Relaxed structures: amorphous Si50Y32B18 oxide

A learned potential made each cell by melting and quenching, and DFT then relaxed it at 0 K.

A cell of the glass, with its volume free (B6O63Si18Y12), relaxed in r2SCAN+rVV10:
99
Lattice="10.9273 0 0 0 10.9273 0 0 0 10.9273" pbc="T T T"
O 10.691 10.304 0.033
O 2.04 3.369 0.074
O 1.435 8.543 0.073
Si 1.416 1.786 0.168
B 3.387 5.45 0.281
B 8.731 6.291 0.34
O 4.36 4.606 0.674
O 7.558 6.892 0.658
O 8.497 0.898 0.757
O 8.854 4.984 0.75
O 6.908 2.815 1.113
Si 9.551 10.579 1.141
Y 6.455 5.01 1.192
O 2.521 5.944 1.21
O 8.681 9.317 1.368
Y 6.669 8.68 1.598
O 1.755 1.512 1.739
Y 2.905 8.107 1.747
O 6.187 0.231 1.843
Si 7.285 1.414 1.759
O 4.383 9.733 1.944
B 4.832 0.048 2.145
Y 2.929 4.015 2.416
O 10.265 0.34 2.463
O 9.879 3.124 2.532
O 5.033 7.083 2.5
O 4.137 1.117 2.643
Si 2.536 1.089 3.117
O 7.65 4.694 3.114
O 8.002 1.524 3.248
Si 9.657 1.622 3.221
O 10.261 5.74 3.173
Si 9.235 4.483 3.262
O 1.355 7.682 3.307
O 4.831 4.704 3.511
O 7.517 8.177 3.518
O 2.146 10.601 3.739
O 2.391 2.487 3.924
Si 0.703 6.303 3.875
Si 4.995 6.29 3.898
O 1.732 5.063 3.998
O 10.32 1.654 4.689
O 9.145 3.989 4.892
O 6.338 6.283 4.867
O 3.873 6.946 4.911
Si 7.349 7.659 4.989
Y 6.694 4.001 5.119
Y 1.475 9.186 5.161
O 0.338 6.87 5.385
O 5.743 1.663 5.745
O 8.705 6.979 5.683
Si 9.879 2.801 5.783
B 4.476 2.292 5.933
Y 2.142 3.652 5.906
O 4.548 3.668 5.97
O 6.735 8.691 6.005
O 3.315 1.673 6.19
Si 10.079 7.322 6.397
Si 3.507 6.873 6.515
O 10.389 8.952 6.546
O 8.631 2.15 6.575
O 0.161 3.336 6.622
O 2.467 8.113 6.784
O 2.808 5.488 6.946
O 1.293 10.674 6.957
Si 5.776 0.799 7.191
O 6.748 4.626 7.21
O 4.819 10.454 7.199
O 7.244 0.178 7.522
O 4.613 7.062 7.697
Si 0 10.062 7.682
O 10.463 6.698 7.83
Si 8.498 1.166 7.879
O 9.782 0.18 8.031
Y 6.163 8.67 8.008
Y 3.087 0.583 8.205
O 5.132 1.901 8.234
Y 4.74 4.174 8.266
O 2.532 3.258 8.393
O 7.517 6.979 8.377
Si 7.362 5.406 8.517
O 8.892 4.775 8.856
O 0.518 9.2 8.985
O 8.125 2.035 9.112
Si 10.103 5.827 9.138
Y 2.486 7.705 9.103
O 3.704 9.481 9.307
O 0.494 4.918 9.435
Si 1.908 4.154 9.568
O 6.364 4.87 9.702
O 3.015 5.425 9.805
O 2.194 0.809 10.125
B 4.583 8.888 10.214
O 5.889 9.203 10.301
O 9.712 6.789 10.386
B 0.549 9.363 10.408
Y 8.972 3.006 10.725
O 10.824 2.069 10.755
O 4.048 7.722 10.783

A cell of the glass, with its volume free (B7O63Si18Y11), relaxed in r2SCAN+rVV10:
99
Lattice="10.976 0 0 0 10.976 0 0 0 10.976" pbc="T T T"
O 2.822 6.651 0.094
O 6.266 6.837 0.071
Si 9.933 6.208 0.167
O 7.543 9.222 0.193
Si 2.202 0.129 0.361
Si 6.159 8.4 0.382
Si 9.154 9.175 0.388
O 0.765 0.735 0.477
B 1.552 6.652 0.609
O 3.355 1.285 0.863
Y 7.184 4.992 0.94
O 9.579 7.645 0.89
O 10.405 2.857 0.986
O 4.986 4.489 0.964
O 2.409 9.843 1.275
O 9.565 5.214 1.496
O 9.773 9.966 1.618
Y 3.484 8.128 1.679
O 1.294 7.298 1.791
B 3.993 4.584 1.86
O 5.812 8.441 2.042
O 7.314 3.212 2.228
O 3.198 3.549 2.246
Si 10.32 3.927 2.214
Y 10.768 0.747 2.412
Si 3.108 1.96 2.36
O 3.686 5.814 2.435
O 0.659 4.35 3.037
O 7.124 6.327 3.011
Y 10.525 8.089 2.998
O 1.779 1.468 3.117
O 8.515 0.815 3.335
Si 6.766 7.875 3.271
O 8.044 8.963 3.337
O 4.267 1.535 3.428
O 9.598 3.021 3.36
Si 8.031 2.467 3.451
O 6.244 10.854 3.62
O 0.071 9.967 3.935
O 3.625 7.717 3.95
Si 7.762 10.473 3.988
Si 3.464 6.076 4.06
Si 4.892 0.345 4.289
O 9.833 6.677 4.367
O 3.903 10.027 4.368
O 1.959 5.865 4.586
Si 1.014 4.545 4.662
O 5.99 8.105 4.664
O 7.316 2.836 4.817
O 4.581 5.218 4.766
Y 6.744 4.936 4.889
Si 4.494 8.625 5.172
B 10.873 10.354 5.261
B 9.678 5.776 5.367
Y 2.246 1.302 5.49
O 1.786 3.394 5.491
O 0.278 0.63 5.584
O 10.668 4.814 5.555
O 7.929 10.377 5.565
O 4.859 0.937 5.829
O 8.534 5.654 6.123
O 10.254 9.454 6.121
O 3.927 7.566 6.34
O 5.132 9.623 6.498
O 6.037 5.667 6.797
Si 8.766 9.655 6.789
B 5.027 10.961 6.857
O 2.521 10.385 7.125
Si 4.62 6.337 7.186
O 8.148 8.325 7.393
O 2.325 1.833 7.84
O 3.509 5.346 7.77
O 8.814 10.822 7.926
O 0.745 6.103 7.962
Y 7.69 6.389 8.114
O 4.964 0.264 8.162
Y 1.655 3.988 8.182
Si 1.875 0.324 8.264
B 1.386 7.123 8.321
O 5.159 7.164 8.542
Y 4.034 9.107 8.544
O 0.337 0.175 8.568
O 2.051 8.111 8.739
Si 9.845 10.932 9.151
O 10.883 3.313 9.347
Y 4.304 1.854 9.641
O 6.537 4.606 9.574
O 6.38 2.222 9.689
O 3.224 3.66 9.715
O 2.696 10.958 9.728
B 7.076 3.342 9.78
Y 4.409 5.489 9.953
O 8.903 6.038 9.977
O 9.85 9.513 9.96
O 9.419 1.146 10.146
Si 9.847 2.698 10.37
O 8.359 3.431 10.415
O 4.819 9.034 10.73
O 0.534 6.039 10.862

A cell of the glass, with its volume free (B6O63Si18Y12), relaxed in r2SCAN+rVV10:
99
Lattice="10.8608 0 0 0 10.8608 0 0 0 10.8608" pbc="T T T"
O 8.626 0.427 0.185
Si 8.63 3.935 0.194
Si 5.694 2.948 0.319
O 6.246 6.432 0.272
B 3.102 9.986 0.328
O 5.002 1.464 0.375
O 7.301 3.032 0.495
Y 8.772 7.065 0.485
O 2.752 8.689 0.545
Y 0.669 1.838 0.837
O 0.438 10.485 0.751
O 2.842 2.305 1.013
O 10.733 8.036 1.232
B 3.889 1.33 1.358
O 3.378 10.841 1.425
B 5.757 6.828 1.462
O 5.054 3.799 1.593
O 9.062 4.859 1.554
Y 2.772 4.791 1.703
Si 8.394 0.135 1.773
Si 0.068 9.471 2.008
O 0.63 3.908 2.134
O 4.618 6.461 2.088
O 6.711 7.742 2.131
O 6.848 10.485 2.095
O 9.362 9.879 2.405
O 8.481 1.504 2.685
O 4.449 1.569 2.743
Si 10.142 4.508 2.753
Si 6.289 9.128 2.875
Si 4.819 3.167 3.118
O 4.718 9.243 3.106
O 2.027 6.327 3.174
O 1.109 9.681 3.187
O 3.517 3.895 3.688
O 10.311 5.908 3.679
Y 2.981 10.735 3.746
O 9.379 3.518 3.813
B 9.234 2.023 3.885
O 10.512 1.392 3.954
O 6.112 3.081 4.01
Y 3.851 7.357 3.975
Y 6.529 1 4.147
O 7.06 9.406 4.329
Si 0.976 6.215 4.369
O 2.021 1.581 4.971
O 8.434 1.706 5.091
O 4.68 0.451 5.207
O 5.539 7.53 5.193
O 1.042 4.92 5.305
O 2.871 9.231 5.275
Si 0.462 1.526 5.363
O 1.146 7.452 5.422
Si 6.78 8.379 5.631
O 8.12 7.411 5.732
Y 2.735 3.65 5.877
Y 9.643 4.725 5.875
O 3.79 5.664 5.87
O 0.022 2.838 6.203
B 9.204 7.844 6.422
Si 2.096 8.405 6.391
O 0.189 0.38 6.518
O 6.458 1.56 6.501
O 9.478 9.164 6.516
Si 7.936 2.256 6.622
O 7.855 3.855 6.622
Si 4.922 0.997 6.69
O 6.742 9.331 6.929
O 9.981 6.858 6.975
Si 4.319 6.521 7.144
O 3.886 2.095 7.206
O 3.306 7.8 7.28
Si 10.564 9.992 7.368
O 5.857 6.719 7.586
O 1.071 9.073 7.551
O 8.809 1.677 7.814
B 6.359 10.18 7.922
O 5.094 10.759 7.889
O 2.078 3.751 8.134
O 10.196 4.744 8.119
O 1.407 6.335 8.408
Si 10.639 6.251 8.389
Y 10.643 2.653 8.476
O 3.903 5.615 8.518
Si 2.398 5.118 8.941
O 9.975 10.203 8.898
O 7.218 10.599 8.88
Y 6.192 5.412 9.209
Y 3.322 1.801 9.407
O 10.227 7.156 9.629
O 1.202 1.672 9.681
O 5.189 3.524 9.771
Si 8.505 10.229 9.776
O 2.952 10.524 9.945
O 8.254 5.129 10.043
Y 1.031 8.787 10.174
O 8.221 8.818 10.421
O 2.271 4.966 10.518
O 9.88 3.018 10.663

A cell of the glass, with its volume free (B7O63Si18Y11), relaxed in r2SCAN+rVV10:
99
Lattice="10.9319 0 0 0 10.9319 0 0 0 10.9319" pbc="T T T"
Y 0.908 0.742 0.066
O 6.401 3.246 0.141
B 3.57 5.063 0.16
O 4.257 8.149 0.168
O 2.431 10.068 0.411
O 9.224 4.389 0.622
Y 1.992 7.848 0.653
Y 9.249 8.887 0.717
Si 3.681 0.15 0.796
O 2.71 5.826 0.842
O 0.342 2.737 0.943
Y 5.973 7.328 0.984
O 2.801 1.451 1.226
O 10.461 10.729 1.564
O 6.99 9.21 1.711
O 4.652 10.523 1.936
Y 2.222 3.404 2.104
O 4.408 4.051 2.074
Y 6.381 2.997 2.217
Si 9.038 4.674 2.205
O 0.431 7.708 2.185
O 6.843 0.955 2.369
O 7.711 5.537 2.442
Si 6.2 10.421 2.492
O 10.471 5.23 2.757
B 10.01 10.908 2.836
O 5.173 6.663 2.876
O 8.624 3.222 2.958
Si 4.496 5.241 3.2
Si 10.916 6.711 3.336
O 9.335 9.836 3.412
O 10.171 1.165 3.509
O 2.864 5.418 3.478
O 9.569 7.308 4.003
O 2.296 2.708 4.094
O 6.003 10.048 4.062
Si 9.277 2.31 4.203
O 5.44 4.569 4.318
B 2.306 5.909 4.64
Y 7.194 6.353 4.578
O 1.058 6.493 4.552
Si 9.151 8.778 4.656
O 10.143 3.444 4.948
O 7.695 8.419 5.125
O 8.21 1.622 5.197
O 3.755 10.302 5.269
Si 5.373 10.277 5.509
Si 2.224 2.336 5.641
O 2.957 5.822 5.801
O 10.23 9.184 5.798
O 1.643 0.814 5.876
O 8.517 5.632 6.085
O 5.923 0.715 6.2
O 6.53 3.327 6.257
O 5.79 6.439 6.254
Si 2.546 10.488 6.33
Si 7.073 1.867 6.374
Si 10.666 3.857 6.427
O 1.603 9.138 6.381
O 3.608 2.498 6.487
O 1.24 3.355 6.456
Y 4.768 4.438 6.548
B 0.257 8.919 6.708
O 5.609 9.156 6.657
O 10.696 5.435 6.931
B 9.322 5.898 7.092
Si 5.53 7.651 7.241
O 9.73 3.126 7.502
Y 1.909 6.693 7.556
O 3.219 10.713 7.787
O 7.649 1.641 7.911
O 4.036 7.497 7.854
O 0.035 8.244 7.886
O 9.984 0.544 8.084
O 9.014 6.486 8.295
Si 9.17 1.909 8.377
O 2.505 4.832 8.402
O 6.556 7.663 8.525
Y 3.957 1.712 8.588
O 5.105 3.582 8.709
B 10.068 10.527 9.079
O 1.869 2.186 9.236
Si 7.695 6.682 9.202
O 1.979 8.165 9.298
B 0.595 8.638 9.295
Y 3.922 9.198 9.305
O 0.487 10.128 9.284
O 7.059 5.197 9.353
Si 1.891 3.806 9.462
O 9.536 2.303 9.939
O 0.386 4.339 9.857
Si 5.888 4.254 9.95
O 9.112 10.19 9.935
O 4.433 0.336 10.281
O 10.908 8.094 10.449
O 3.013 3.824 10.703
O 4.867 5.387 10.697
O 7.922 7.317 10.677
Si 10.306 3.471 10.796

A cell of the glass, with its volume free (B6O63Si18Y12), relaxed in r2SCAN+rVV10:
99
Lattice="10.8753 0 0 0 10.8753 0 0 0 10.8753" pbc="T T T"
B 3.935 6.089 0.038
O 2.405 0.442 0.344
O 4.54 9.132 0.305
Y 4.951 0.502 0.535
O 9.631 2.274 0.543
O 2 4.466 0.505
O 4.576 2.741 0.621
O 9.696 8.241 0.666
O 6.471 7.255 0.809
Y 8.208 0.365 0.949
Si 9.947 6.664 1.075
B 5.851 2.922 1.171
O 8.628 5.784 1.259
Si 5.766 8.571 1.279
O 6.575 1.779 1.387
O 6.431 4.13 1.447
O 4.14 5.956 1.372
B 1.868 0.439 1.586
O 6.583 9.895 1.638
O 1.843 1.799 2.214
O 1.467 10.29 2.349
O 0.003 6.597 2.407
O 9.685 0.305 2.451
O 4.83 8.134 2.644
O 4.037 0.559 2.691
Y 10.337 2.354 2.837
Si 4.351 6.568 2.818
Si 3.218 1.859 3.207
O 9.958 4.532 3.183
Y 7.724 4.658 3.228
O 3.721 3.39 3.267
B 10.769 5.595 3.357
Y 3.088 9.446 3.516
O 2.972 6.833 3.619
O 5.229 5.493 3.68
O 8.271 2.579 3.802
Y 10.246 9.779 3.962
O 9.115 7.996 4.329
O 1.215 8.451 4.261
Si 4.454 4.232 4.469
O 0.679 5.723 4.477
Si 1.679 6.964 4.634
O 0.499 2.525 4.745
O 6.583 0.617 4.839
O 2.93 1.466 4.772
O 6.496 7.909 4.813
Si 7.955 1.449 4.97
O 5.688 3.295 4.957
O 9.201 0.47 5.191
Si 7.948 7.364 5.226
O 8.03 5.714 5.296
O 1.016 10.763 5.358
Si 1.468 1.549 5.466
O 3.896 9.086 5.565
O 3.598 4.706 5.707
Y 6.104 9.721 5.879
O 2.202 7.069 6.172
O 7.61 2.464 6.356
Si 6.007 2.892 6.523
Si 3.093 8.313 6.739
O 8.074 8.047 6.767
Si 1.088 10.654 7.003
O 1.596 1.345 7.122
O 5.064 1.77 7.232
Y 8.39 4.526 7.292
O 6.016 4.247 7.413
O 10.527 4.542 7.511
O 2.138 9.506 7.46
O 10.546 10.407 7.661
Y 3.918 5.246 7.797
O 7.895 10.618 7.802
O 5.369 9.864 7.943
O 3.791 7.626 8.01
B 4.191 1.928 8.324
Si 8.197 7.708 8.351
Si 9.307 0.148 8.489
O 3.565 3.157 8.517
B 0.468 4.373 8.517
O 7.754 6.194 8.582
O 9.406 1.706 8.763
O 1.592 5.206 8.828
Si 6.664 10.097 8.828
O 9.718 7.973 8.857
O 3.921 0.971 9.263
O 7.23 8.627 9.275
O 0.286 3.381 9.527
O 8.46 3.925 9.583
Y 3.034 9.108 9.647
Si 9.611 2.862 9.922
O 6.686 0.249 10.042
O 4.737 5.587 9.962
O 9.483 10.309 9.989
Si 10.286 8.832 10.122
O 0.976 9.01 10.066
Y 2.598 2.618 10.463
Si 1.532 5.659 10.453
O 2.736 6.809 10.534
Y 6.992 5.465 10.606
O 0.028 6.165 10.708
